Relaxed surfaces of GdLiSi2N4 (Pca21)

Miller indices refer to the conventional cell with roughly a = 10.0 Å, b = 5.0 Å, c = 14.5 Å. A slab's termination, or an adsorbate's site, needn't be the most stable one. Unless it was free, the lattice is the bulk crystal's, which may come from another functional.

A (101) slab (16 Gd, 16 Li, 64 N and 32 Si atoms), relaxed in r2SCAN with the first 61 atoms held:
128
Lattice="4.9858 0 0 0 17.4219 0 0 0 31.6942" pbc="T T F"
Si 2.653 6.402 12.54
N 3.298 8.033 12.578
N 1.309 0.891 12.736
Si 0.069 2.146 12.682
N 1.08 9.623 12.669
N 0.943 15.101 12.749
N 0.799 3.718 12.838
N 0.943 6.451 12.836
Si 4.917 10.907 12.754
Si 2.653 15.362 12.896
N 0.798 12.324 13.215
N 3.517 13.884 13.281
Si 2.463 9.201 13.59
Si 0.223 5.13 13.66
Si 0.223 13.876 13.71
N 3.517 5.536 13.799
N 3.906 1.789 13.919
N 3.677 10.43 13.915
Si 2.523 0.779 14.002
N 2.92 16.517 14.186
Gd 4.752 7.843 14.642
Gd 2.529 3.595 14.782
Gd 2.529 12.3 14.772
Gd 0.234 16.75 14.921
N 2.066 8.455 15.111
N 0.798 5.068 15.289
N 0.799 14.169 15.318
N 1.688 1.333 15.445
Li 2.414 6.421 15.554
Li 4.785 2.043 15.813
Li 4.785 10.802 15.882
Li 2.572 15.409 15.948
Si 2.333 9.276 16.636
N 1.688 10.907 16.674
N 4.042 0.553 16.845
N 3.677 3.765 16.831
Si 4.917 5.02 16.778
N 3.906 12.497 16.764
Si 0.069 13.781 16.849
N 4.187 6.592 16.934
N 4.042 9.325 16.932
Si 2.333 0.814 16.991
N 4.188 15.198 17.311
N 1.468 16.758 17.377
Si 2.523 12.075 17.686
Si 4.763 8.004 17.756
Si 4.763 16.75 17.806
N 1.468 8.41 17.895
N 1.08 4.663 18.015
N 1.309 13.304 18.011
Si 2.463 3.653 18.098
N 2.066 1.969 18.282
Gd 0.234 10.717 18.738
Gd 2.457 6.469 18.878
Gd 2.457 15.173 18.868
Gd 4.752 2.202 19.017
N 2.92 11.329 19.207
N 4.188 7.942 19.385
N 4.187 17.043 19.414
N 3.298 4.207 19.541
Li 2.572 9.295 19.649
Li 4.867 5.098 7.743
Li 3.046 10.337 7.824
N 1.663 5.113 8.562
N 4.025 12.128 8.573
N 4.05 3.526 8.675
Si 2.413 3.652 8.786
N 4.11 6.56 8.832
N 3.804 15.237 8.788
N 4.231 0.692 8.93
Si 0.071 7.917 8.868
Si 4.756 16.565 8.968
N 4.3 9.39 9.104
N 1.562 11.018 9.256
Si 2.555 12.345 9.27
Si 2.563 6.296 9.443
Si 4.771 2.193 9.488
Si 4.856 10.977 9.517
N 1.476 2.525 9.566
N 1.521 7.651 9.697
N 1.199 16.29 9.754
Si 2.544 15.287 9.9
N 2.117 13.629 10.226
Gd 0.19 4.915 10.607
Gd 2.486 0.712 10.682
Gd 2.555 9.42 10.72
Gd 4.808 13.9 10.829
N 2.85 5.54 11.02
N 4.212 2.3 11.152
N 4.239 11.283 11.153
N 3.318 15.9 11.367
Li 2.617 3.599 11.723
Li 0.218 16.623 11.82
Li 0.214 7.958 11.865
Li 2.438 12.595 12
Li 0.192 4.944 19.944
Li 0.163 13.659 19.875
Li 2.47 0.78 20.102
Si 2.618 12.171 20.727
N 3.269 13.81 20.658
N 1.287 6.614 20.874
Si 0.048 7.887 20.903
N 0.877 12.172 20.932
N 0.997 15.307 20.874
N 0.945 3.411 20.951
Si 4.889 16.643 20.969
Si 2.683 3.671 21.079
N 0.797 9.453 21.072
N 0.87 0.607 21.387
N 3.508 2.141 21.399
Si 2.452 14.951 21.8
Si 0.21 2.118 21.899
Si 0.16 10.899 21.901
N 3.442 11.248 21.965
N 3.823 7.634 22.116
N 3.559 16.292 22.052
Si 2.511 6.522 22.201
N 3.041 4.852 22.295
Gd 4.925 13.735 22.628
Gd 2.482 0.832 23.03
Gd 0.489 4.699 23.02
Gd 2.285 9.377 22.992
N 2.081 14.1 23.21
N 0.7 2.413 23.496
N 0.775 10.901 23.495
N 1.547 6.945 23.565
Li 2.251 12.223 23.571
Li 4.843 7.669 23.809

A (100) slab (16 Gd, 16 Li, 64 N and 32 Si atoms), relaxed in r2SCAN with the first 82 atoms held:
128
Lattice="4.9858 0 0 0 14.2613 0 0 0 36.835" pbc="T T F"
N 4.188 1.792 12.179
N 0.799 9.225 12.427
N 3.906 7.025 12.65
N 1.309 14.1 12.693
N 2.92 11.797 12.849
Li 2.572 2.747 13.173
Gd 0.234 4.434 13.243
Si 2.523 6.15 13.162
Si 0.069 0.897 13.371
Si 0.069 8.027 13.458
Gd 0.234 11.565 13.585
Li 2.572 9.878 13.655
Si 2.523 13.281 13.666
N 2.92 4.666 13.979
N 1.309 6.97 14.135
N 3.906 14.156 14.178
N 0.799 2.095 14.401
N 4.188 8.922 14.649
N 1.688 12.906 15.165
N 1.468 10.161 15.599
Si 2.653 4.462 15.699
Gd 2.529 0.877 15.922
Si 0.223 2.778 15.885
Gd 2.457 8.008 15.91
Si 4.763 9.908 15.946
N 4.042 11.463 15.863
Li 4.785 13.276 15.874
N 0.943 4.332 15.969
Li 0.201 6.145 15.958
Si 2.333 11.593 16.133
N 3.517 3.03 16.232
N 3.298 5.775 16.667
N 0.798 1.792 17.183
N 4.187 9.225 17.431
N 1.08 7.025 17.654
N 3.677 14.1 17.697
N 2.066 11.797 17.852
Li 2.414 2.747 18.176
Gd 4.752 4.434 18.247
Si 2.463 6.15 18.166
Si 4.917 0.897 18.374
Si 4.917 8.027 18.461
Gd 4.752 11.565 18.588
Li 2.414 9.878 18.659
Si 2.463 13.281 18.669
N 2.066 4.666 18.983
N 3.677 6.97 19.138
N 1.08 14.156 19.181
N 4.187 2.095 19.404
N 0.798 8.922 19.652
N 3.298 12.906 20.168
N 3.517 10.161 20.603
Si 2.333 4.462 20.702
Gd 2.457 0.877 20.925
Si 4.763 2.778 20.889
Gd 2.529 8.008 20.913
Si 0.223 9.908 20.95
N 0.943 11.463 20.866
Li 0.201 13.276 20.877
N 4.042 4.332 20.972
Li 4.785 6.145 20.961
Si 2.653 11.593 21.136
N 1.468 3.03 21.236
N 1.688 5.775 21.67
N 4.188 1.792 22.186
N 0.799 9.225 22.434
N 3.906 7.025 22.657
N 1.309 14.1 22.7
N 2.92 11.797 22.856
Li 2.572 2.747 23.18
Si 2.523 6.15 23.169
Gd 0.234 4.434 23.25
Si 0.069 0.897 23.377
Si 0.069 8.027 23.464
Gd 0.234 11.565 23.592
Li 2.572 9.878 23.662
Si 2.523 13.281 23.673
N 2.92 4.666 23.986
N 1.309 6.97 24.142
N 3.906 14.156 24.185
N 0.799 2.095 24.408
N 4.188 8.922 24.656
N 3.81 13.815 7.681
N 2.112 11.578 7.994
Gd 4.971 11.704 8.541
Si 4.77 0.538 8.572
Si 2.539 13.093 8.554
Li 2.25 9.878 8.699
N 1.204 14.087 9.036
N 4.3 1.854 9.457
N 0.781 8.878 9.644
N 3.303 12.933 10.224
N 3.467 10.122 10.667
Gd 2.463 0.781 10.796
Si 4.77 2.714 10.825
N 4.055 4.309 10.933
Gd 2.376 8.138 10.897
Si 0.184 9.89 10.889
N 0.906 11.467 10.916
Si 2.416 4.368 11.048
Li 4.862 6.163 10.953
Li 0.164 13.227 10.998
Si 2.636 11.592 11.125
N 1.464 3.024 11.192
N 1.683 5.754 11.654
N 1.683 12.885 25.181
N 1.463 10.155 25.643
Si 2.636 4.462 25.71
Li 0.164 6.096 25.837
Si 2.415 11.499 25.787
Gd 2.376 1.007 25.938
Si 0.184 2.759 25.946
N 0.906 4.336 25.919
N 4.055 11.44 25.902
Li 4.862 13.294 25.882
Gd 2.463 7.912 26.039
Si 4.77 9.844 26.009
N 3.467 2.991 26.169
N 3.303 5.802 26.611
N 0.781 1.746 27.19
N 4.301 8.984 27.377
N 1.204 6.956 27.799
Li 2.249 2.747 28.136
Gd 4.969 4.573 28.295
Si 2.539 5.963 28.281
Si 4.769 7.668 28.263
N 2.11 4.448 28.841
N 3.809 6.684 29.154

A (101) slab (16 Gd, 16 Li, 64 N and 32 Si atoms), relaxed in r2SCAN with the first 62 atoms held:
128
Lattice="4.9858 0 0 0 17.4219 0 0 0 31.8299" pbc="T T F"
Si 2.653 6.402 12.54
N 3.298 8.033 12.578
N 1.309 0.891 12.736
Si 0.069 2.146 12.682
N 1.08 9.623 12.669
N 0.943 15.101 12.749
N 0.799 3.718 12.838
N 0.943 6.451 12.836
Si 4.917 10.907 12.754
Si 2.653 15.362 12.896
N 0.798 12.324 13.215
N 3.517 13.884 13.281
Si 2.463 9.201 13.59
Si 0.223 5.13 13.66
Si 0.223 13.876 13.71
N 3.517 5.536 13.799
N 3.906 1.789 13.919
N 3.677 10.43 13.915
Si 2.523 0.779 14.002
N 2.92 16.517 14.186
Gd 4.752 7.843 14.642
Gd 2.529 3.595 14.782
Gd 2.529 12.3 14.772
Gd 0.234 16.75 14.921
N 2.066 8.455 15.111
N 0.798 5.068 15.289
N 0.799 14.169 15.318
N 1.688 1.333 15.445
Li 2.414 6.421 15.554
Li 4.785 2.043 15.813
Li 4.785 10.802 15.882
Li 2.572 15.409 15.948
Si 2.333 9.276 16.636
N 1.688 10.907 16.674
N 4.042 0.553 16.845
N 3.677 3.765 16.831
Si 4.917 5.02 16.778
N 3.906 12.497 16.764
Si 0.069 13.781 16.849
N 4.187 6.592 16.934
N 4.042 9.325 16.932
Si 2.333 0.814 16.991
N 4.188 15.198 17.311
N 1.468 16.758 17.377
Si 2.523 12.075 17.686
Si 4.763 8.004 17.756
Si 4.763 16.75 17.806
N 1.468 8.41 17.895
N 1.08 4.663 18.015
N 1.309 13.304 18.011
Si 2.463 3.653 18.098
N 2.066 1.969 18.282
Gd 0.234 10.717 18.738
Gd 2.457 6.469 18.878
Gd 2.457 15.173 18.868
Gd 4.752 2.202 19.017
N 2.92 11.329 19.207
N 4.188 7.942 19.385
N 4.187 17.043 19.414
N 3.298 4.207 19.541
Li 2.572 9.295 19.649
Li 0.201 4.917 19.908
Li 4.888 5.092 7.721
N 1.681 5.101 8.542
N 4.067 3.539 8.687
N 4.097 12.299 8.747
Si 2.428 3.644 8.781
N 4.126 6.553 8.807
N 3.806 15.283 8.784
N 4.224 0.725 8.922
Si 4.765 16.599 8.948
Si 0.036 7.903 9.074
Si 2.531 12.384 9.209
N 4.373 9.379 9.262
Si 2.583 6.27 9.433
N 1.528 11.099 9.384
Si 4.783 2.202 9.498
N 1.485 2.55 9.604
Si 4.829 11.01 9.563
N 1.547 7.605 9.69
N 1.221 16.364 9.719
Si 2.536 15.317 9.886
N 2.081 13.682 10.179
Gd 0.204 4.902 10.595
Gd 2.498 9.486 10.646
Gd 2.508 0.703 10.676
Gd 4.771 13.834 10.731
N 2.868 5.53 11.023
N 4.219 2.316 11.161
N 4.186 11.28 11.212
N 3.305 15.918 11.372
Li 2.609 3.579 11.674
Li 0.229 16.577 11.77
Li 0.194 7.995 11.884
Li 2.428 12.57 11.944
Li 0.174 13.634 19.865
Li 2.425 0.798 20.047
Si 2.633 12.15 20.729
N 3.267 13.796 20.68
N 0.909 3.414 20.908
N 1.288 6.571 20.883
Si 0.074 7.878 20.875
N 0.994 15.328 20.884
N 0.901 12.166 21.006
Si 4.871 16.649 20.964
Si 2.632 3.67 21.068
N 0.828 9.426 21.081
N 0.797 0.639 21.467
N 3.472 2.184 21.56
Si 2.428 14.914 21.8
Si 0.186 10.863 21.932
Si 0.211 2.221 21.984
N 3.469 11.248 21.98
N 3.558 16.249 22.049
N 3.923 7.495 22.136
Si 2.506 6.553 22.231
N 2.913 4.837 22.349
Gd 4.888 13.749 22.62
Gd 0.294 5.136 22.786
Gd 2.42 0.629 22.975
Gd 2.375 9.382 23.014
N 2.043 14.112 23.234
N 0.814 2.607 23.53
N 0.769 10.742 23.536
Li 2.192 12.202 23.544
N 1.566 7.021 23.568
Li 2.523 3.514 23.788
Li 4.977 7.972 23.793

A (012) slab (24 Gd, 24 Li, 96 N and 48 Si atoms), relaxed in r2SCAN with the first 72 atoms held:
192
Lattice="10.0069 0 0 0 17.4016 0 0 0 27.7718" pbc="T T F"
Li 4.961 3.78 11.776
Li 7.746 7.924 11.78
Li 0.042 12.481 11.776
Li 7.264 16.624 11.78
Li 2.743 7.833 11.91
Li 2.261 16.533 11.91
Li 9.965 3.55 12.105
Li 5.045 12.251 12.105
N 4.951 5.691 12.206
N 0.053 14.392 12.206
N 8.269 2.325 12.321
N 6.742 11.026 12.321
N 1.781 2.239 12.541
N 9.691 7.059 12.522
N 3.222 10.94 12.541
N 5.32 15.76 12.522
Gd 7.676 5.201 12.729
Gd 7.335 13.902 12.729
Gd 0.006 0.73 12.886
Gd 5.009 0.689 12.946
Gd 4.998 9.431 12.886
Gd 10.001 9.39 12.946
Gd 2.672 4.933 13.113
Gd 2.331 13.633 13.113
N 4.253 3.001 13.536
N 0.751 11.701 13.536
N 6.518 7.442 13.607
N 8.492 16.143 13.607
Si 5.034 6.552 13.687
Si 9.976 15.253 13.687
N 9.954 4.61 13.752
N 3.737 7.69 13.781
N 5.056 13.31 13.752
N 1.267 16.39 13.781
Si 2.753 2.215 14.005
Si 7.757 2.249 13.956
Si 2.25 10.915 14.005
Si 7.254 10.95 13.956
Si 0.031 6.296 14.053
Si 4.973 14.997 14.053
N 6.785 0.882 14.481
N 6.94 3.693 14.481
N 8.226 9.583 14.481
N 8.07 12.394 14.481
N 3.265 0.705 14.637
N 1.738 9.406 14.637
Si 5.221 3.707 14.816
Si 9.79 12.408 14.816
N 9.256 2.078 14.855
N 4.687 5.376 14.929
N 1.515 6.527 14.916
Si 7.549 8.005 14.892
N 5.754 10.779 14.855
N 0.316 14.077 14.929
N 3.489 15.227 14.916
Si 7.462 16.706 14.892
Si 2.545 7.926 15.004
Si 2.458 16.627 15.004
Si 0.217 3.524 15.079
N 8.74 6.775 15.089
Si 4.786 12.224 15.079
N 6.27 15.476 15.089
N 1.937 3.203 15.181
N 3.067 11.904 15.181
Li 4.961 0.923 15.862
Li 7.746 5.067 15.866
Li 0.042 9.624 15.862
Li 7.264 13.767 15.866
Li 2.743 4.976 15.996
Li 2.261 13.676 15.996
Li 9.965 0.693 16.191
Li 5.045 9.394 16.191
Li 5.428 6.57 8.036
Li 9.581 15.27 8.035
N 8.072 5.071 8.194
Li 9.974 6.267 8.188
N 6.937 13.771 8.194
Li 5.036 14.968 8.187
N 5.067 8.388 8.256
N 9.94 17.089 8.256
N 5.322 1.308 8.564
N 1.606 5.124 8.592
N 9.688 10.008 8.564
N 3.396 13.825 8.592
Gd 9.952 3.631 8.723
Gd 5.057 12.332 8.723
Gd 5.176 3.456 8.828
Gd 7.696 8.451 8.816
Gd 9.834 12.157 8.828
Gd 7.315 17.153 8.816
Gd 2.859 7.764 9.09
Gd 2.143 16.466 9.09
N 4.231 5.845 9.456
N 0.772 14.547 9.456
Si 9.965 0.699 9.618
N 8.478 1.575 9.636
Si 5.045 9.399 9.618
N 6.532 10.274 9.636
N 9.963 7.488 9.678
N 5.048 16.189 9.678
N 1.182 1.884 9.754
Si 7.718 5.141 9.832
N 3.822 10.585 9.755
Si 7.292 13.842 9.832
Si 2.71 5.008 9.881
Si 2.293 13.709 9.881
Si 4.897 0.476 9.981
Si 0.106 9.177 9.981
N 6.932 6.597 10.442
N 8.078 15.298 10.443
N 3.355 3.508 10.496
N 6.728 3.754 10.505
N 1.649 12.209 10.496
N 8.282 12.455 10.505
Si 5.21 6.576 10.737
Si 9.799 15.277 10.737
Si 7.414 2.172 10.84
N 9.227 4.936 10.779
Si 7.596 10.873 10.84
N 5.783 13.637 10.779
N 3.443 0.647 10.916
Si 2.452 2.078 10.875
N 4.614 8.221 10.932
N 1.561 9.348 10.915
Si 2.551 10.778 10.875
N 0.389 16.922 10.932
Si 0.239 6.358 10.968
Si 4.764 15.059 10.968
N 6.27 0.879 11.07
N 8.74 9.581 11.07
N 1.958 6.005 11.185
N 3.045 14.706 11.185
N 4.971 2.799 16.331
N 0.033 11.5 16.331
N 6.789 8.253 16.466
N 8.221 16.954 16.466
Gd 7.674 2.243 16.685
N 9.646 4.172 16.678
N 3.23 8.122 16.675
Gd 7.337 10.944 16.685
N 5.365 12.873 16.678
N 1.773 16.822 16.675
Gd 5.075 6.571 16.916
Gd 9.935 15.272 16.916
Gd 9.984 6.552 17.006
Gd 5.027 15.253 17.006
Gd 2.651 2.001 17.072
Gd 2.352 10.702 17.072
N 4.28 0.078 17.652
N 6.453 4.564 17.743
N 0.723 8.779 17.652
N 8.557 13.264 17.743
Si 5.002 3.663 17.821
N 3.777 4.852 17.789
Si 0.001 12.364 17.821
N 1.226 13.554 17.789
N 9.812 1.756 17.937
N 5.2 10.457 17.938
Si 2.249 8.052 18.16
Si 7.23 8.083 18.159
Si 2.754 16.753 18.16
Si 7.78 16.784 18.159
Si 9.979 3.438 18.257
Si 5.031 12.139 18.257
N 8.16 6.659 18.451
N 6.851 15.36 18.451
N 6.909 0.832 18.621
Si 5.272 1.064 18.563
Si 2.385 5.022 18.636
N 8.102 9.533 18.62
Si 9.739 9.765 18.562
Si 2.619 13.722 18.636
Si 7.743 5.071 18.656
N 1.747 6.519 18.681
Si 7.267 13.772 18.656
N 3.257 15.22 18.681
Si 0.369 0.445 18.805
Si 4.635 9.146 18.805
N 1.58 3.594 18.851
N 5.693 7.896 18.943
N 3.423 12.295 18.85
N 9.317 16.597 18.943
N 4.563 2.497 19.022
N 0.441 11.198 19.021
N 1.992 0.484 19.194
N 3.012 9.185 19.194
N 8.688 3.879 19.294
N 6.321 12.581 19.294
Li 7.982 2.117 19.737
Li 7.024 10.817 19.734
Li 2.727 2.229 19.92
Li 2.276 10.93 19.92

A (201) slab (24 Gd, 24 Li, 96 N and 48 Si atoms), relaxed in r2SCAN with the first 74 atoms held:
192
Lattice="4.9858 0 0 0 30.227 0 0 0 29.2799" pbc="T T F"
Li 2.572 3.34 11.901
Li 2.414 18.454 11.901
N 2.92 5.418 12.026
N 2.066 20.532 12.026
Si 4.763 11.016 12.147
Si 0.223 26.13 12.147
N 1.309 0.438 12.411
N 3.677 15.551 12.411
Si 0.069 1.66 12.7
Gd 2.457 9.211 12.742
Si 4.917 16.773 12.7
Gd 2.529 24.324 12.742
N 0.799 3.131 13.276
N 2.066 13.429 13.321
N 4.187 18.245 13.276
N 2.92 28.543 13.321
Li 0.201 7.469 13.404
Li 4.785 22.582 13.404
Si 2.463 15.1 13.6
Si 2.523 30.214 13.6
Si 2.653 5.795 13.717
Si 2.333 20.909 13.717
N 3.906 0.981 13.794
N 4.187 10.863 13.774
N 1.08 16.095 13.794
N 0.799 25.976 13.774
N 0.943 5.762 14.014
N 4.042 20.876 14.014
Gd 4.752 13.454 14.092
Gd 0.234 28.567 14.092
N 3.298 7.354 14.195
N 1.688 22.468 14.195
Si 0.223 4.268 14.45
Si 4.763 19.381 14.45
N 3.517 4.621 14.694
N 1.08 8.861 14.713
Li 2.414 11.885 14.717
N 1.468 19.734 14.694
N 3.906 23.974 14.713
Li 2.572 26.999 14.717
N 1.688 0.129 15.139
Gd 2.529 2.486 15.114
Si 4.917 10.074 15.143
N 3.298 15.242 15.139
Gd 2.457 17.6 15.114
Si 0.069 25.187 15.143
Si 2.463 8.205 15.486
Si 2.523 23.318 15.486
Li 4.785 0.713 15.685
Li 0.201 15.826 15.685
N 0.798 3.766 16.001
N 0.798 11.313 15.971
N 4.188 18.88 16.001
N 4.188 26.426 15.971
Gd 4.752 6.612 16.13
N 3.677 9.3 16.132
Gd 0.234 21.726 16.13
N 1.309 24.414 16.132
N 0.943 14.112 16.275
N 4.042 29.226 16.275
N 3.517 12.796 16.458
Si 2.653 14.324 16.487
N 1.468 27.91 16.458
Si 2.333 29.437 16.487
Li 2.414 4.997 16.622
Li 2.572 20.11 16.622
N 2.066 7.075 16.748
N 2.92 22.188 16.748
Si 0.223 12.673 16.869
Si 4.763 27.786 16.869
N 3.677 2.094 17.133
N 1.309 17.208 17.133
Si 4.917 3.316 17.421
Si 0.069 18.43 17.421
N 1.228 13.458 7.755
N 3.757 28.572 7.755
Si 0.293 14.706 8.322
Si 4.692 29.819 8.322
Gd 2.783 9.173 8.494
Gd 2.203 24.286 8.494
N 4.241 1.133 8.737
N 2.907 11.426 8.723
N 0.744 16.247 8.737
N 2.079 26.539 8.723
Li 4.758 5.829 8.805
Si 2.527 13.134 8.813
Li 0.228 20.943 8.805
Si 2.459 28.248 8.813
N 0.628 9.237 8.897
N 3.815 14.239 8.937
N 4.358 24.351 8.897
N 1.171 29.353 8.937
N 3.985 4.015 9.203
N 1 19.129 9.203
Si 2.344 4.127 9.338
Gd 0.251 11.613 9.275
Si 2.641 19.24 9.338
Gd 4.735 26.727 9.276
Si 4.722 2.502 9.647
N 1.575 5.582 9.575
Si 0.264 17.616 9.647
N 3.41 20.696 9.575
N 1.434 2.817 9.805
N 3.778 7.31 9.847
N 3.552 17.93 9.805
N 1.207 22.424 9.847
Gd 2.431 0.697 10.296
Si 0.056 8.421 10.332
Gd 2.555 15.81 10.296
Si 4.93 23.534 10.332
N 1.687 13.523 10.392
N 3.298 28.637 10.392
Li 2.892 10.923 10.562
Li 2.094 26.037 10.562
Si 2.47 6.579 10.694
Si 2.516 21.693 10.694
Li 4.781 14.045 10.961
Li 0.204 29.158 10.961
N 4.184 9.661 11.205
N 0.802 24.774 11.205
N 4.172 2.187 11.274
N 1.261 7.657 11.348
N 0.814 17.3 11.274
N 3.724 22.77 11.348
N 3.974 12.391 11.5
Gd 4.79 19.965 11.55
N 1.012 27.505 11.5
Gd 0.196 4.851 11.55
N 1.453 11.157 11.803
Si 2.286 12.704 11.8
N 3.532 26.27 11.803
Si 2.7 27.818 11.8
Gd 2.515 10.936 17.642
Gd 2.471 26.049 17.642
N 1.986 0.034 17.963
N 4.16 4.764 18.002
Li 4.824 9.126 18.005
N 3 15.148 17.963
N 0.826 19.877 18.002
Li 0.162 24.24 18.006
Si 2.421 1.664 18.294
Si 2.565 16.777 18.294
Si 2.379 7.469 18.432
Si 2.607 22.582 18.433
N 1.076 2.67 18.547
N 0.665 12.584 18.505
N 3.91 17.784 18.547
N 4.32 27.698 18.505
N 4.115 7.405 18.645
Gd 0.282 14.941 18.615
N 0.871 22.518 18.645
Gd 4.704 30.054 18.615
N 1.749 9.044 18.805
N 3.237 24.157 18.805
Si 4.805 5.923 19.225
Si 0.181 21.036 19.225
N 1.534 6.237 19.359
N 3.452 21.35 19.358
N 3.997 10.47 19.477
N 0.989 25.584 19.477
N 3.256 1.608 19.866
Gd 2.568 4.278 19.864
Si 0.119 11.715 19.943
N 1.73 16.722 19.866
Gd 2.417 19.392 19.863
Si 4.867 26.828 19.943
Li 0.069 2.267 20.346
Si 2.566 9.817 20.253
Li 4.917 17.381 20.346
Si 2.42 24.93 20.253
N 4.209 5.369 20.726
Gd 0.115 8.574 20.716
N 1.418 10.975 20.749
N 0.777 20.483 20.726
Gd 4.871 23.688 20.716
N 3.569 26.088 20.749
N 4.301 12.958 20.864
N 0.685 28.071 20.864
Si 2.528 0.553 20.957
Si 2.458 15.667 20.957
N 0.891 0.651 21.207
N 4.095 15.765 21.207
Li 2.847 6.746 21.276
N 2.956 8.608 21.348
Li 2.139 21.859 21.277
N 2.029 23.722 21.348
Li 2.433 12.561 21.42
Li 2.554 27.674 21.42
Si 4.933 14.326 21.476
Si 0.054 29.439 21.476
N 1.586 14.481 21.69
N 3.401 29.594 21.691
